Relaxed point defects in NaSbO3 (Pnma)

Each is one defect in a periodic cell, named by the atoms that it adds and removes. Nearby atoms may have rearranged, and its site needn't be the most stable one. Unless it was free, the lattice is the bulk crystal's, which may come from another functional.

O in place of one Sb atom (Na16O49Sb15, charge -4, atomic moments summing to 0.9 μB), loosely relaxed in r2SCAN:
80
Lattice="0 0 10.7758 -5.4616 -7.6774 5.3879 5.4616 -7.6774 5.3879" pbc="T T T"
O 0.06 -2.082 3.077
O 1.598 -4.311 3.794
O -1.203 -4.324 4.272
Na -0.174 -1.653 5.185
Sb 2.696 -7.66 5.376
Na 0.192 -5.764 5.382
Sb 2.697 -3.831 5.385
O -2.894 -5.769 5.833
O 2.527 -5.695 5.898
O -4.257 -8.117 6.342
O 1.032 -7.961 6.403
O 1.045 -3.424 6.445
O 3.884 -7.851 6.764
O -1.506 -8.142 6.85
O -1.647 -3.546 7.008
O -0.214 -5.766 7.617
Na -3.173 -9.583 7.922
Sb -0.025 -7.706 8.052
Na 3.254 -6.132 8.129
Na -2.578 -5.482 8.056
Sb -0.022 -3.829 8.081
O -3.444 -7.439 8.239
Na 3.328 -9.248 8.254
O 0.091 -9.613 8.557
O 0.081 -1.92 8.636
O 1.622 -4.219 9.098
O 1.561 -11.9 9.162
O 1.517 -7.335 9.191
O -4.099 -7.325 9.454
O -1.119 -11.877 9.713
O -1.162 -7.36 9.687
O -1.158 -4.21 9.675
O 4.188 -7.413 9.779
O -2.667 -9.595 10.235
O 2.81 -9.644 10.363
Na 0.197 -5.753 10.67
Sb 2.68 -11.542 10.758
Na -0.235 -9.641 10.782
Sb -2.722 -7.692 10.839
Sb 2.692 -7.675 10.82
Sb 2.69 -3.845 10.759
Na 0.06 -13.902 11.141
Na -0.327 -1.829 11.128
O -2.865 -5.767 11.276
O 2.477 -5.744 11.307
O 1.057 -3.551 11.785
O 1.154 -11.057 11.907
O -4.338 -8.084 11.925
O 1.053 -8.038 11.857
O -1.639 -10.986 12.323
O -1.623 -8.067 12.402
O -1.684 -3.535 12.379
O 3.767 -8.056 12.469
O -0.176 -5.785 12.937
O -0.09 -13.285 13.156
Na 2.484 -9.674 13.413
Na -3.052 -9.597 13.415
Sb -0.054 -11.483 13.457
Sb -0.012 -7.676 13.475
Sb 5.423 -7.67 13.473
Na 2.992 -5.752 13.519
Na -2.539 -5.714 13.53
Sb -0.017 -3.885 13.479
O 0.122 -9.569 13.975
O -3.833 -7.342 14.469
O 1.584 -7.287 14.543
O 1.588 -11.772 14.61
O -1.146 -7.285 15.027
O 4.259 -7.22 14.958
O -1.146 -11.795 15.132
O -2.54 -9.633 15.591
O 2.811 -9.595 15.645
Na 0.118 -13.479 15.88
Sb -2.74 -7.71 16.116
Sb 2.686 -11.493 16.183
Na -0.249 -9.636 16.226
O 1.043 -11.185 17.237
O -1.695 -11.197 17.818
O -0.142 -13.44 18.281
Sb -0.026 -11.528 18.856

Na in place of one O atom (Na17O47Sb16, charge +1), loosely relaxed in r2SCAN:
80
Lattice="0 0 10.7758 -5.4616 -7.6774 5.3879 5.4616 -7.6774 5.3879" pbc="T T T"
O 0.153 -1.917 3.13
O 1.624 -4.2 3.742
O -1.063 -4.201 4.251
Sb -2.703 -3.847 5.292
Na 0.25 -5.76 5.358
Sb 2.718 -3.84 5.351
Na -0.201 -1.916 5.392
O 2.625 -5.755 5.841
O 1.101 -8.007 6.436
O -4.369 -7.772 6.445
O 1.096 -3.501 6.437
O 3.834 -8.048 6.955
O -1.653 -7.85 7.017
O -1.661 -3.642 7.036
Na -3.508 -5.764 7.278
O -0.097 -5.754 7.678
Na 2.497 -9.593 8.006
Na -2.937 -9.543 8.009
Sb 0.03 -7.699 8.068
Sb 5.408 -7.696 8.09
Na 2.917 -5.759 8.103
Sb 0.03 -3.809 8.071
O 0.144 -9.616 8.498
O 0.156 -1.899 8.526
Na -2.075 -5.757 8.813
O 1.582 -11.907 9.116
O 1.651 -7.358 9.146
O -3.821 -7.304 9.127
O 1.653 -4.157 9.139
O -1.142 -11.845 9.636
O -1.044 -7.434 9.74
O 4.353 -7.35 9.709
O -1.041 -4.082 9.74
O -2.626 -9.611 10.265
O 2.865 -9.625 10.276
Na 0.035 -13.427 10.68
Na 0.261 -5.759 10.686
Na -0.207 -9.667 10.778
Sb -2.727 -7.72 10.777
Sb 2.729 -7.685 10.766
Na -0.211 -1.849 10.791
O -2.783 -5.756 11.141
O 2.574 -5.757 11.242
O 1.097 -11.421 11.836
O 1.13 -8.102 11.834
O -4.361 -8.01 11.812
O 1.13 -3.413 11.834
O -1.625 -11.142 12.346
O 3.842 -8.085 12.344
O -1.629 -8.026 12.386
O -1.632 -3.495 12.394
O -0.092 -5.758 12.912
O -0.221 -13.436 13.044
Na -2.96 -9.597 13.394
Na 2.517 -9.636 13.403
Sb 0.027 -7.67 13.416
Sb 5.441 -7.668 13.417
Na -2.483 -5.748 13.42
Sb 0.029 -3.846 13.418
Sb -0.051 -11.496 13.48
Na 2.945 -5.758 13.5
O 0.154 -9.595 13.912
O 1.64 -11.89 14.511
O -3.864 -7.28 14.473
O 1.624 -7.32 14.522
O -1.067 -7.307 15.021
O 4.329 -7.345 15.027
O -1.108 -11.844 15.097
O -2.594 -9.572 15.663
O 2.841 -9.584 15.657
Na 0.265 -13.435 16.072
Sb -2.708 -7.669 16.056
Sb 2.721 -7.672 16.125
Sb -2.733 -11.509 16.153
Sb 2.735 -11.473 16.163
Na -0.201 -9.599 16.178
O 1.105 -11.189 17.203
O -1.621 -11.11 17.733
O -0.188 -13.438 18.311
Sb -0.024 -11.529 18.805

Na in place of one O atom (Na17O47Sb16, charge +3), loosely relaxed in r2SCAN:
80
Lattice="0 0 10.7758 -5.4616 -7.6774 5.3879 5.4616 -7.6774 5.3879" pbc="T T T"
O 0.171 -1.903 3.123
O 1.576 -4.204 3.778
O -1.139 -4.217 4.302
Na 0.232 -5.76 5.35
Sb 2.713 -3.85 5.363
Na -0.125 -1.846 5.385
O 2.611 -5.755 5.855
O -4.317 -7.738 6.373
O 1.096 -8.023 6.459
O 1.096 -3.49 6.459
O 3.887 -8.037 6.93
O -1.727 -7.81 6.967
O -1.723 -3.686 6.971
Na -3.406 -5.76 7.201
O -0.185 -5.757 7.642
Na 2.475 -9.535 7.909
Na -2.913 -9.592 8.06
Sb 0.021 -7.683 8.069
Sb 5.427 -7.674 8.097
Na 2.957 -5.758 8.1
Sb 0.023 -3.828 8.07
O 0.132 -9.606 8.52
O 0.139 -1.905 8.529
Na -2.112 -5.757 8.851
O -3.819 -7.311 9.132
O 1.622 -11.912 9.172
O 1.615 -7.287 9.16
O 1.618 -4.226 9.154
O -1.162 -11.852 9.623
O -1.066 -7.45 9.72
O 4.348 -7.263 9.684
O -1.065 -4.063 9.72
O 2.934 -9.469 10.132
O -2.655 -9.615 10.305
Sb 2.746 -11.259 10.64
Na 0.026 -13.435 10.668
Na 0.221 -5.756 10.704
Na -0.253 -9.632 10.805
Sb -2.726 -7.716 10.789
Sb 2.731 -7.612 10.764
Sb 2.731 -3.904 10.765
Na -0.255 -1.884 10.809
O -2.764 -5.756 11.144
O 2.55 -5.756 11.332
O 1.147 -11.456 11.76
O 1.151 -3.407 11.849
O 1.155 -8.111 11.85
O -4.329 -7.99 11.868
O -1.575 -11.159 12.325
O 3.875 -8.092 12.309
O -1.62 -8.041 12.395
O -1.624 -3.48 12.403
O -0.143 -13.437 12.984
O -0.139 -5.76 12.952
Na -2.985 -9.658 13.296
Na 2.547 -9.594 13.448
Sb 0.016 -7.676 13.426
Sb 5.438 -7.669 13.437
Na -2.508 -5.755 13.436
Sb 0.016 -3.84 13.426
Sb -0.033 -11.519 13.486
Na 2.944 -5.758 13.56
O 0.171 -9.608 13.901
O 1.645 -11.88 14.511
O -3.84 -7.269 14.565
O 1.572 -7.308 14.561
O 4.297 -7.337 15.009
O -1.111 -11.928 15.073
O -1.141 -7.303 15.076
O -2.535 -9.725 15.522
O 2.808 -9.58 15.693
Sb -2.719 -7.933 16.028
Na 0.285 -13.435 16.108
Sb 2.713 -7.664 16.138
Sb 2.736 -11.476 16.177
Na -0.127 -9.666 16.162
O 1.13 -11.201 17.253
O -1.591 -11.101 17.702
O -0.14 -13.435 18.356
Sb -0.025 -11.521 18.824

Na in place of one O atom (Na17O47Sb16, charge -1), loosely relaxed in r2SCAN:
80
Lattice="0 0 10.7758 -5.4616 -7.6774 5.3879 5.4616 -7.6774 5.3879" pbc="T T T"
O 0.114 -1.925 3.178
O 1.67 -4.18 3.709
O -1.018 -4.208 4.207
Sb -2.707 -3.905 5.294
Sb 2.726 -3.84 5.345
Na 0.241 -5.749 5.372
Na -0.248 -1.97 5.431
O 2.617 -5.756 5.831
O 1.103 -8 6.42
O 1.1 -3.531 6.416
O -4.432 -7.91 6.506
O 3.78 -8.033 6.99
O -1.583 -8.03 7.079
O -1.596 -3.593 7.078
Na -3.532 -5.712 7.282
O -0.103 -5.778 7.685
Na 2.517 -9.63 8.048
Na -2.996 -9.549 7.99
Sb 0.037 -7.725 8.076
Sb 5.399 -7.709 8.088
Na 2.919 -5.757 8.095
Sb 0.037 -3.805 8.082
O 0.212 -9.629 8.531
O 0.184 -1.888 8.511
Na -2.063 -5.754 8.815
O 1.581 -11.906 9.011
O -3.806 -7.291 9.115
O 1.652 -7.348 9.146
O 1.652 -4.166 9.152
O -1.111 -11.846 9.656
O 4.357 -7.336 9.707
O -1.024 -7.423 9.761
O -1.033 -4.096 9.776
O -2.599 -9.61 10.248
O 2.856 -9.629 10.307
Na 0.082 -13.444 10.659
Na 0.295 -5.758 10.662
Na -0.2 -9.661 10.78
Sb -2.725 -7.721 10.764
Sb 2.734 -7.692 10.764
Na -0.198 -1.851 10.761
O -2.804 -5.757 11.157
O 2.584 -5.75 11.23
O 1.128 -8.095 11.831
O -4.374 -8.017 11.766
O 1.121 -3.41 11.833
O 1.019 -11.307 11.897
O 3.84 -8.081 12.349
O -1.698 -11.153 12.39
O -1.627 -8.02 12.372
O -1.635 -3.484 12.384
O -0.061 -5.756 12.86
O -0.224 -13.437 13.033
Na 2.495 -9.658 13.37
Na -2.956 -9.538 13.438
Sb 0.04 -7.661 13.412
Sb 5.444 -7.656 13.403
Na -2.462 -5.773 13.434
Sb 0.034 -3.848 13.412
Sb -0.076 -11.477 13.48
Na 2.95 -5.757 13.485
O 0.123 -9.581 13.943
O -3.9 -7.282 14.447
O 1.64 -11.892 14.515
O 1.67 -7.328 14.49
O -1.017 -7.311 14.982
O 4.332 -7.342 15.038
O -1.112 -11.848 15.101
O 2.858 -9.584 15.64
O -2.613 -9.548 15.693
Na 0.271 -13.431 16.05
Sb 2.724 -7.675 16.122
Sb -2.696 -7.591 16.101
Sb -2.73 -11.483 16.158
Sb 2.731 -11.471 16.162
Na -0.253 -9.535 16.191
O 1.07 -11.166 17.151
O -1.632 -11.104 17.756
O -0.251 -13.427 18.26
Sb -0.018 -11.529 18.787

Na in place of one O atom (Na17O47Sb16, charge +2, atomic moments summing to 0.7 μB), loosely relaxed in r2SCAN:
80
Lattice="0 0 10.7758 -5.4616 -7.6774 5.3879 5.4616 -7.6774 5.3879" pbc="T T T"
O 0.165 -1.908 3.123
O 1.6 -4.2 3.759
O -1.097 -4.207 4.276
Na 0.234 -5.758 5.357
Sb 2.714 -3.844 5.356
Na -0.151 -1.87 5.384
O 2.623 -5.755 5.843
O 1.097 -8.017 6.448
O -4.343 -7.749 6.406
O 1.096 -3.493 6.45
O 3.861 -8.039 6.943
O -1.695 -7.814 6.996
O -1.695 -3.679 7.008
Na -3.447 -5.76 7.224
O -0.133 -5.756 7.664
Na 2.486 -9.557 7.948
Na -2.921 -9.57 8.043
Sb 0.026 -7.69 8.07
Sb 5.42 -7.682 8.094
Na 2.93 -5.759 8.09
Sb 0.027 -3.82 8.072
O 0.139 -9.611 8.507
O 0.147 -1.902 8.526
Na -2.091 -5.757 8.825
O 1.599 -11.915 9.146
O -3.818 -7.31 9.129
O 1.64 -4.192 9.145
O 1.637 -7.323 9.152
O -1.15 -11.84 9.633
O -1.056 -7.443 9.73
O 4.353 -7.306 9.7
O -1.052 -4.073 9.73
O 2.901 -9.542 10.2
O -2.645 -9.611 10.29
Na 0.022 -13.43 10.684
Sb 2.753 -11.382 10.658
Na 0.234 -5.759 10.698
Na -0.242 -9.653 10.79
Sb -2.726 -7.716 10.784
Sb 2.73 -7.644 10.766
Sb 2.73 -3.874 10.766
Na -0.244 -1.861 10.798
O -2.77 -5.756 11.143
O 2.556 -5.758 11.293
O 1.121 -11.44 11.798
O 1.14 -8.108 11.839
O -4.344 -7.996 11.843
O 1.139 -3.408 11.838
O -1.601 -11.153 12.336
O 3.856 -8.089 12.328
O -1.628 -8.03 12.394
O -1.63 -3.489 12.4
O -0.117 -5.759 12.933
O -0.177 -13.436 13.012
Na -2.974 -9.635 13.336
Na 2.534 -9.614 13.433
Sb 0.021 -7.673 13.421
Sb 5.438 -7.668 13.428
Na -2.497 -5.751 13.432
Sb 0.023 -3.842 13.42
Sb -0.041 -11.509 13.483
Na 2.944 -5.757 13.535
O 0.163 -9.602 13.905
O 1.644 -11.883 14.51
O -3.853 -7.276 14.52
O 1.598 -7.315 14.541
O -1.103 -7.303 15.049
O 4.315 -7.347 15.022
O -1.107 -11.889 15.088
O -2.56 -9.655 15.589
O 2.821 -9.583 15.679
Sb -2.713 -7.813 16.04
Na 0.28 -13.435 16.088
Sb 2.714 -7.668 16.132
Sb 2.736 -11.477 16.17
Na -0.153 -9.646 16.166
O 1.12 -11.2 17.23
O -1.608 -11.107 17.719
O -0.169 -13.437 18.332
Sb -0.024 -11.527 18.815

Na in place of one Sb atom (Na17O48Sb15, charge -4), loosely relaxed in r2SCAN:
80
Lattice="0 0 10.7758 -5.4616 -7.6774 5.3879 5.4616 -7.6774 5.3879" pbc="T T T"
Na -0.002 -0.002 2.695
O 0.109 -2.084 3.163
O 1.617 -4.34 3.814
O -1.179 -4.314 4.267
Na -0.198 -1.736 5.286
Na 0.215 -5.765 5.378
Sb -2.731 -3.838 5.387
Sb 2.73 -3.839 5.388
O -2.862 -5.738 5.829
O 2.585 -5.722 5.896
O -4.262 -8.034 6.328
O 0.986 -7.944 6.386
O 1.084 -3.455 6.458
O 3.727 -8.012 6.882
O -1.606 -8.008 7
O -1.595 -3.485 6.995
O -0.185 -5.748 7.627
Na -3.183 -9.327 8.025
Na 2.685 -9.542 8.096
Sb 0 -7.676 8.082
Na 3.183 -6.028 8.137
Na -2.689 -5.815 8.066
Sb 0.005 -3.832 8.088
Sb 0 0.001 8.082
O 0.183 -9.605 8.536
O 0.132 -1.923 8.639
O 1.654 -4.221 9.12
O 1.594 -11.868 9.167
O 1.605 -7.345 9.164
O -3.73 -7.343 9.282
O -1.085 -11.9 9.706
O -1.117 -4.209 9.677
O -0.988 -7.41 9.777
O 4.261 -7.321 9.836
O -2.585 -9.632 10.268
O 2.86 -9.616 10.334
Na 0.229 -5.721 10.712
Na -0.216 -9.589 10.786
Sb -2.701 -7.675 10.777
Sb 2.734 -7.657 10.814
Sb -2.731 -3.838 10.776
Sb 2.73 -3.838 10.776
Na 0.197 -13.618 10.878
Na -0.298 -1.812 11.043
O -2.809 -5.74 11.316
O 2.494 -5.73 11.326
O 1.093 -3.517 11.801
O 1.178 -11.041 11.896
O -4.314 -8.079 11.92
O 1.118 -8.043 11.882
O -1.618 -11.015 12.35
O -1.604 -8.046 12.388
O -1.619 -3.523 12.359
O 3.8 -8.044 12.478
O -0.109 -13.271 13.002
O -0.138 -5.778 12.963
Na 2.488 -9.653 13.4
Na -3.009 -9.57 13.4
Sb -0.021 -11.489 13.454
Sb -0.001 -7.677 13.47
Na 3.008 -5.785 13.539
Na -2.489 -5.701 13.539
Sb 0.02 -3.867 13.485
O 0.137 -9.577 13.976
O -3.801 -7.31 14.462
O 1.619 -11.831 14.58
O 1.604 -7.309 14.552
O 4.313 -7.276 15.02
O -1.094 -11.837 15.139
O -1.12 -7.311 15.058
O -2.494 -9.624 15.612
O 2.808 -9.614 15.623
Na 0.297 -13.542 15.896
Sb -2.737 -7.697 16.126
Na -0.229 -9.633 16.228
Sb 2.7 -7.68 16.164
O 1.117 -11.144 17.263
O -1.655 -11.132 17.819
O -0.132 -13.431 18.3
Sb -0.006 -11.522 18.851

Na in place of one Sb atom (Na17O48Sb15, charge -3, atomic moments summing to 0.8 μB), relaxed in r2SCAN:
80
Lattice="0 0 10.7758 -5.4616 -7.6774 5.3879 5.4616 -7.6774 5.3879" pbc="T T T"
Na -0.002 -0.003 2.695
O 0.109 -2.077 3.166
O 1.61 -4.313 3.812
O -1.178 -4.3 4.263
Na -0.197 -1.754 5.311
Na 0.212 -5.755 5.383
Sb -2.731 -3.838 5.388
Sb 2.73 -3.839 5.388
O -2.865 -5.741 5.835
O 2.589 -5.728 5.889
O -4.254 -8.028 6.345
O 0.998 -7.946 6.391
O 1.091 -3.46 6.461
O 3.731 -8 6.886
O -1.606 -8.004 6.996
O -1.595 -3.492 6.993
O -0.175 -5.749 7.632
Na -3.155 -9.356 8.019
Na 2.652 -9.543 8.087
Sb -0.001 -7.677 8.082
Na 3.153 -6.001 8.144
Na -2.654 -5.812 8.076
Sb 0.005 -3.832 8.089
Sb 0 0.001 8.082
O 0.174 -9.604 8.531
O 0.131 -1.921 8.63
O 1.651 -4.215 9.127
O 1.595 -11.861 9.169
O 1.604 -7.35 9.169
O -3.734 -7.355 9.278
O -1.092 -11.893 9.703
O -1.119 -4.204 9.681
O -0.999 -7.407 9.772
O 4.252 -7.326 9.821
O -2.59 -9.626 10.274
O 2.863 -9.613 10.329
Na 0.23 -5.724 10.703
Na -0.212 -9.598 10.781
Sb -2.69 -7.68 10.793
Sb 2.72 -7.666 10.818
Sb -2.731 -3.838 10.776
Sb 2.73 -3.838 10.776
Na 0.196 -13.6 10.851
Na -0.287 -1.816 11.019
O -2.818 -5.746 11.302
O 2.509 -5.735 11.315
O 1.096 -3.513 11.812
O 1.177 -11.054 11.901
O -4.313 -8.07 11.915
O 1.111 -8.051 11.882
O -1.611 -11.043 12.352
O -1.604 -8.056 12.397
O -1.618 -3.511 12.362
O 3.806 -8.041 12.464
O -0.108 -13.282 12.998
O -0.144 -5.781 12.953
Na -3.005 -9.579 13.403
Na 2.501 -9.647 13.404
Sb -0.012 -11.475 13.464
Sb -0.001 -7.677 13.47
Na 3.004 -5.775 13.535
Na -2.502 -5.707 13.536
Sb 0.012 -3.88 13.475
O 0.143 -9.574 13.986
O -3.807 -7.313 14.476
O 1.603 -7.298 14.542
O 1.618 -11.844 14.577
O 4.312 -7.285 15.025
O -1.096 -11.841 15.128
O -1.112 -7.303 15.057
O -2.511 -9.619 15.625
O 2.816 -9.609 15.637
Na 0.285 -13.539 15.921
Sb -2.72 -7.688 16.122
Sb 2.689 -7.674 16.147
Na -0.231 -9.63 16.236
O 1.119 -11.15 17.259
O -1.652 -11.139 17.812
O -0.131 -13.432 18.31
Sb -0.006 -11.521 18.85

Sb in place of one O atom (Na16O47Sb17, charge +1), loosely relaxed in r2SCAN:
80
Lattice="0 0 10.7758 -5.4616 -7.6774 5.3879 5.4616 -7.6774 5.3879" pbc="T T T"
Sb 0.005 -0.041 2.71
O 0.113 -1.945 3.204
O 1.676 -4.201 3.684
O -0.97 -4.26 4.202
Sb 2.7 -3.868 5.338
Sb -2.729 -7.645 5.38
Na 0.234 -5.798 5.41
Na -0.198 -1.936 5.447
O 2.645 -5.754 5.831
O 1.043 -3.596 6.412
O -4.401 -8.063 6.524
O 1.127 -7.971 6.467
O -1.541 -8.15 7.039
O 3.847 -7.93 6.972
Sb -3.201 -5.107 7.127
O -1.656 -3.557 7.121
O -0.225 -5.794 7.728
Na 2.486 -9.468 7.851
Na -2.993 -9.57 8.03
Sb 0.017 -7.755 8.098
Na 2.945 -5.791 8.083
Sb 0.017 -3.827 8.103
O 0.27 -9.668 8.526
O 0.142 -1.913 8.495
O 1.634 -11.964 8.812
Na -1.968 -5.892 9.132
O 1.64 -4.195 9.137
O -3.795 -7.346 9.188
O 1.615 -7.288 9.156
O 4.352 -7.224 9.644
O -1.07 -11.822 9.683
O -0.993 -7.582 9.832
O -1.042 -4.083 9.81
O 2.948 -9.506 10.064
Sb 2.778 -11.402 10.278
O -2.655 -9.656 10.285
Na 0.017 -13.539 10.629
Sb 2.743 -7.627 10.736
Na 0.311 -5.781 10.663
Na -0.231 -1.848 10.744
Na -0.236 -9.66 10.774
Sb -2.732 -7.783 10.82
Sb 2.696 -3.805 10.765
O -2.788 -5.778 11.186
O 2.557 -5.732 11.259
O -4.359 -8.038 11.829
O 1.085 -3.406 11.791
O 1.17 -8.13 11.85
O 1.014 -11.255 12.015
O 3.864 -8.109 12.274
O -1.737 -11.17 12.406
O -1.631 -8.062 12.411
O -1.656 -3.461 12.442
O -0.073 -5.754 12.847
O 0.034 -13.395 12.985
Na -3.02 -9.555 13.43
Na 2.503 -9.545 13.436
Sb 5.423 -7.672 13.409
Sb 0.034 -7.649 13.427
Na -2.461 -5.938 13.423
Sb 0.058 -3.847 13.381
Na 2.935 -5.785 13.486
Sb -0.192 -11.411 13.553
O 0.108 -9.562 14.001
O 1.647 -11.843 14.491
O -3.967 -7.289 14.532
O 1.643 -7.327 14.519
O 4.278 -7.38 14.995
O -1.071 -7.282 14.985
O -1.154 -11.946 15.117
O -2.598 -9.576 15.648
O 2.83 -9.587 15.714
Na 0.307 -13.448 16.074
Sb 2.718 -7.668 16.132
Sb 2.733 -11.476 16.219
Na -0.254 -9.483 16.227
O 0.999 -11.207 17.076
O -1.682 -11.111 17.752
O -0.277 -13.445 18.273
Sb -0.065 -11.537 18.741

Sb in place of one O atom (Na16O47Sb17, charge +3), loosely relaxed in r2SCAN:
80
Lattice="0 0 10.7758 -5.4616 -7.6774 5.3879 5.4616 -7.6774 5.3879" pbc="T T T"
O 0.061 -1.977 3.282
O 1.556 -4.219 3.796
O -1.195 -4.323 4.309
Na 0.235 -5.758 5.412
Sb 2.714 -3.847 5.359
Na -0.2 -1.965 5.501
O 2.656 -5.752 5.828
O 1.045 -7.925 6.439
O 1.124 -3.542 6.472
O -4.432 -7.995 6.656
O -1.627 -3.451 6.928
O 3.747 -8.013 6.989
O -1.677 -7.98 7.16
Sb -3.212 -6.489 7.183
O -0.27 -5.723 7.706
Na 2.413 -9.552 7.923
Na -2.986 -9.674 8.046
Sb 0.016 -7.69 8.12
Na 2.937 -5.692 8.08
Sb 0.005 -3.787 8.073
Sb 5.249 -7.803 8.171
O 0.179 -1.87 8.441
O 0.185 -9.612 8.563
O -3.794 -7.35 9.081
O 1.627 -7.25 9.137
Na -1.967 -5.62 9.133
O 1.569 -11.953 9.224
O 1.603 -4.195 9.159
O -1.198 -11.832 9.592
O 4.308 -7.183 9.709
O -1.033 -7.424 9.82
O -1.021 -3.907 9.796
O 2.91 -9.483 10.131
O -2.64 -9.613 10.319
Na -0.026 -13.346 10.662
Sb 2.733 -11.291 10.679
Na 0.283 -5.674 10.696
Sb 2.739 -3.853 10.748
Na -0.217 -1.858 10.734
Na -0.268 -9.66 10.806
Sb -2.713 -7.718 10.836
Sb 2.697 -7.608 10.751
O -2.776 -5.731 11.177
O 2.548 -5.73 11.293
O -4.451 -7.936 11.673
O 1.129 -11.329 11.782
O 1.117 -8.114 11.774
O 1.147 -3.395 11.877
O -1.553 -11.253 12.33
O 3.801 -8.067 12.308
O -1.639 -8.066 12.438
O -1.652 -3.469 12.459
O -0.118 -5.761 12.903
O 0.055 -13.502 12.991
Na -2.978 -9.742 13.252
Sb 5.391 -7.644 13.343
Sb 0.081 -7.685 13.367
Na -2.482 -5.626 13.403
Sb 0 -3.87 13.448
Sb 0.03 -11.519 13.482
Na 2.556 -9.584 13.475
Na 2.932 -5.69 13.515
O 0.206 -9.616 13.877
O -3.822 -7.286 14.191
O 1.696 -7.335 14.45
O 1.681 -11.864 14.554
O -1.109 -11.935 15.032
O -0.918 -7.361 15
O 4.392 -7.396 15.059
O -2.537 -9.667 15.466
O 2.774 -9.55 15.722
Sb -2.667 -7.777 15.656
Na 0.298 -13.404 16.099
Sb 2.699 -7.644 16.113
Sb 2.728 -11.421 16.222
Na -0.157 -9.591 16.162
O 1.117 -11.16 17.269
O -1.587 -11.066 17.68
O -0.233 -13.398 18.315
Sb -0.035 -11.505 18.825

Sb in place of one O atom (Na16O47Sb17, charge +5), loosely relaxed in r2SCAN:
80
Lattice="0 0 10.7758 -5.4616 -7.6774 5.3879 5.4616 -7.6774 5.3879" pbc="T T T"
O 0.186 -1.947 3.19
O 1.592 -4.237 3.743
O -1.111 -4.249 4.298
Sb 2.695 -3.854 5.326
Na 0.244 -5.759 5.38
Na -0.128 -1.885 5.452
O 2.707 -5.755 5.839
O 1.101 -7.968 6.438
O -4.286 -7.636 6.434
O 1.099 -3.547 6.437
O 3.861 -8.073 6.91
O -1.683 -7.972 6.946
O -1.68 -3.527 6.946
Sb -3.533 -5.757 7.39
O -0.226 -5.758 7.667
Na 2.446 -9.538 7.904
Sb 0.026 -7.707 8.048
Sb 0.027 -3.806 8.048
Na -2.9 -9.656 8.053
Sb 5.31 -7.8 8.13
Na 2.883 -5.758 8.097
O 0.191 -9.621 8.466
O 0.197 -1.891 8.473
O -3.838 -7.224 9.027
Na -1.801 -5.758 9.142
O 1.621 -11.915 9.193
O 1.595 -7.288 9.164
O 1.6 -4.223 9.156
O -1.145 -11.771 9.632
O -1.04 -7.575 9.749
O 4.312 -7.226 9.665
O -1.039 -3.941 9.749
O 2.922 -9.467 10.118
O -2.739 -9.606 10.293
Na -0.04 -13.435 10.557
Sb 2.795 -11.267 10.614
Na -0.254 -9.641 10.73
Na 0.292 -5.756 10.696
Na -0.253 -1.872 10.732
Sb -2.704 -7.737 10.822
Sb 2.704 -7.619 10.773
Sb 2.705 -3.899 10.774
O -2.731 -5.755 11.121
O 2.538 -5.758 11.32
O 1.176 -11.564 11.822
O -4.359 -7.925 11.804
O 1.141 -8.147 11.859
O 1.138 -3.37 11.856
O -1.601 -11.122 12.302
O 3.878 -8.061 12.294
O -1.635 -8.057 12.431
O -1.636 -3.459 12.438
O -0.157 -5.759 12.897
O -0.059 -13.438 12.982
Na -3.015 -9.654 13.292
Na 2.56 -9.534 13.442
Sb 5.442 -7.67 13.425
Sb 0.018 -7.644 13.421
Na -2.522 -5.757 13.44
Sb 0.018 -3.871 13.421
Sb -0.152 -11.391 13.52
Na 2.968 -5.758 13.527
O 0.187 -9.565 13.968
O 1.62 -11.968 14.408
O 1.588 -7.277 14.526
O -3.84 -7.275 14.582
O 4.314 -7.418 15.017
O -1.146 -11.97 15.055
O -1.114 -7.27 15.074
O -2.538 -9.73 15.508
O 2.727 -9.589 15.681
Sb -2.67 -7.929 16.002
Sb 2.695 -7.661 16.102
Na 0.254 -13.435 16.151
Sb 2.76 -11.455 16.213
Na -0.127 -9.631 16.229
O 1.103 -11.267 17.193
O -1.585 -11.134 17.687
O -0.145 -13.436 18.405
Sb -0.019 -11.523 18.814
